Relaxed surfaces of InZr2S4 (Cm)

Miller indices refer to the conventional cell with roughly a = 15.7 Å, b = 3.6 Å, c = 6.3 Å, beta = 97.7°. A slab's termination, or an adsorbate's site, needn't be the most stable one. Unless it was free, the lattice is the bulk crystal's, which may come from another functional.

A (100) slab (4 In, 16 S and 8 Zr atoms), relaxed in r2SCAN+rVV10 with the first 10 atoms held:
28
Lattice="7.2372 0 0 3.6135 6.2705 0 0 0 30.2317" pbc="T T F"
S 3.635 0.01 12.839
S 1.823 3.145 12.839
S 5.417 3.131 12.815
S 10.843 6.266 12.815
In 5.365 1.01 15.116
In 3.554 4.145 15.116
S 0.014 0.008 17.419
S 5.439 3.143 17.419
S 9.034 3.129 17.395
S 7.222 6.265 17.395
In 0.042 0.024 7.893
S 3.607 2.085 9.796
S 7.255 2.1 9.8
S 5.442 5.238 9.8
S 9.04 5.224 9.767
Zr 1.828 1.056 11.349
Zr 5.414 1.051 11.27
Zr 3.613 4.166 11.27
Zr 7.246 4.187 11.357
Zr 3.601 2.081 18.923
Zr 9.038 5.223 18.86
Zr 7.258 2.084 18.96
Zr 5.429 5.248 18.96
S 5.424 1.031 20.433
S 1.817 1.05 20.447
S 3.602 4.185 20.433
S 7.252 4.191 20.449
In 9.057 5.234 22.408

A (20-1) slab (3 In, 12 S and 6 Zr atoms), relaxed in r2SCAN+rVV10 with the first 7 atoms held:
21
Lattice="3.6211 0 0 1.8106 9.2313 0 0 0 27.9574" pbc="T T F"
Zr 1.811 1.724 12.67
S 3.621 3.589 12.689
S 1.811 9.136 12.696
In 1.811 6.128 13.058
Zr 3.621 0.033 15.288
S 1.811 1.854 15.265
S 3.621 7.401 15.271
S 3.621 7.126 7.257
S 3.621 3.664 7.511
In 3.621 0.404 7.829
Zr 1.811 5.458 7.806
S 1.811 1.625 10.045
Zr 3.621 3.462 10.155
S 1.811 5.379 10.219
S 1.811 5.557 17.704
Zr 3.621 7.448 17.799
S 3.621 0.044 17.89
In 1.811 2.48 18.339
Zr 1.811 5.511 20.143
S 3.621 7.285 20.414
S 3.621 3.806 20.568

A (111) slab (4 In, 16 S and 8 Zr atoms), relaxed in r2SCAN+rVV10 with the first 14 atoms held:
28
Lattice="7.2372 0 0 -0.0026 7.8981 0 0 0 25.657" pbc="T T F"
S 1.826 0.087 10.543
S 5.42 0.068 10.523
Zr 3.612 6.197 11.124
Zr 0.009 6.276 11.155
S 1.799 4.485 11.735
S 5.441 4.504 11.755
In 3.556 2.018 12.111
S 3.606 7.135 13.546
S 0.012 7.155 13.566
Zr 1.8 5.366 14.147
Zr 5.434 5.445 14.178
S 3.63 3.673 14.778
S 7.224 3.654 14.759
In 1.744 1.187 15.134
S 3.653 0.726 7.238
S 7.209 0.743 7.254
Zr 5.424 7.168 8.216
Zr 1.816 7.29 8.209
S 0.027 5.436 8.625
S 3.599 5.42 8.615
In 5.567 2.87 8.747
S 5.418 6.335 16.632
S 1.827 6.3 16.663
Zr 0 4.564 17.022
Zr 3.636 4.55 17.045
S 1.793 3.029 17.932
S 5.465 3.322 18.315
In 7.021 1.045 18.377

A (001) slab (3 In, 12 S and 6 Zr atoms), relaxed in r2SCAN+rVV10 with the first 11 atoms held:
21
Lattice="3.6211 0 0 1.8106 7.6878 0 0 0 33.0313" pbc="T T F"
Zr 1.811 1.242 11.874
S 1.811 7.601 13.116
S 1.811 3.083 13.707
Zr 3.621 1.751 14.948
In 1.811 5.618 15.407
S 1.811 0.361 16.189
S 3.621 3.491 16.842
Zr 1.811 2.098 18.081
S 3.621 0.769 19.324
S 1.811 3.939 19.915
Zr 3.621 2.607 21.156
S 1.811 2.177 7.464
Zr 3.621 1.147 8.871
In 1.811 4.528 9.048
S 3.621 7.295 9.843
S 3.621 2.814 10.66
In 1.811 6.37 21.576
S 1.811 1.16 22.406
S 3.621 4.281 23.147
Zr 1.811 2.743 24.288
S 3.621 2.01 25.742

A (10-1) slab (4 In, 16 S and 8 Zr atoms), relaxed in r2SCAN+rVV10 with the first 8 atoms held:
28
Lattice="3.6211 0 0 0 15.7915 0 0 0 28.3203" pbc="T T F"
In 1.811 1.761 13.081
S 0 7.167 13.544
S 0 15.033 13.564
Zr 1.811 5.455 14.161
Zr 1.811 13.264 14.156
S 0 3.688 14.755
S 0 11.554 14.776
In 0 8.83 16.103
S 0 8.589 7.447
Zr 1.811 7.103 8.384
S 0 5.353 8.741
In 0 10.185 9.791
S 1.811 0.026 10.45
S 1.811 7.993 10.656
Zr 0 6.079 11.252
Zr 0 14.322 11.263
S 1.811 12.507 11.62
S 1.811 4.381 11.82
S 1.811 14.406 16.487
S 1.811 6.233 16.714
Zr 0 4.424 17.065
Zr 0 12.681 17.07
S 1.811 10.857 17.716
S 1.811 3.071 18.116
In 1.811 0.192 18.847
S 0 13.483 19.59
Zr 1.811 11.631 20.039
S 0 10.413 21.13
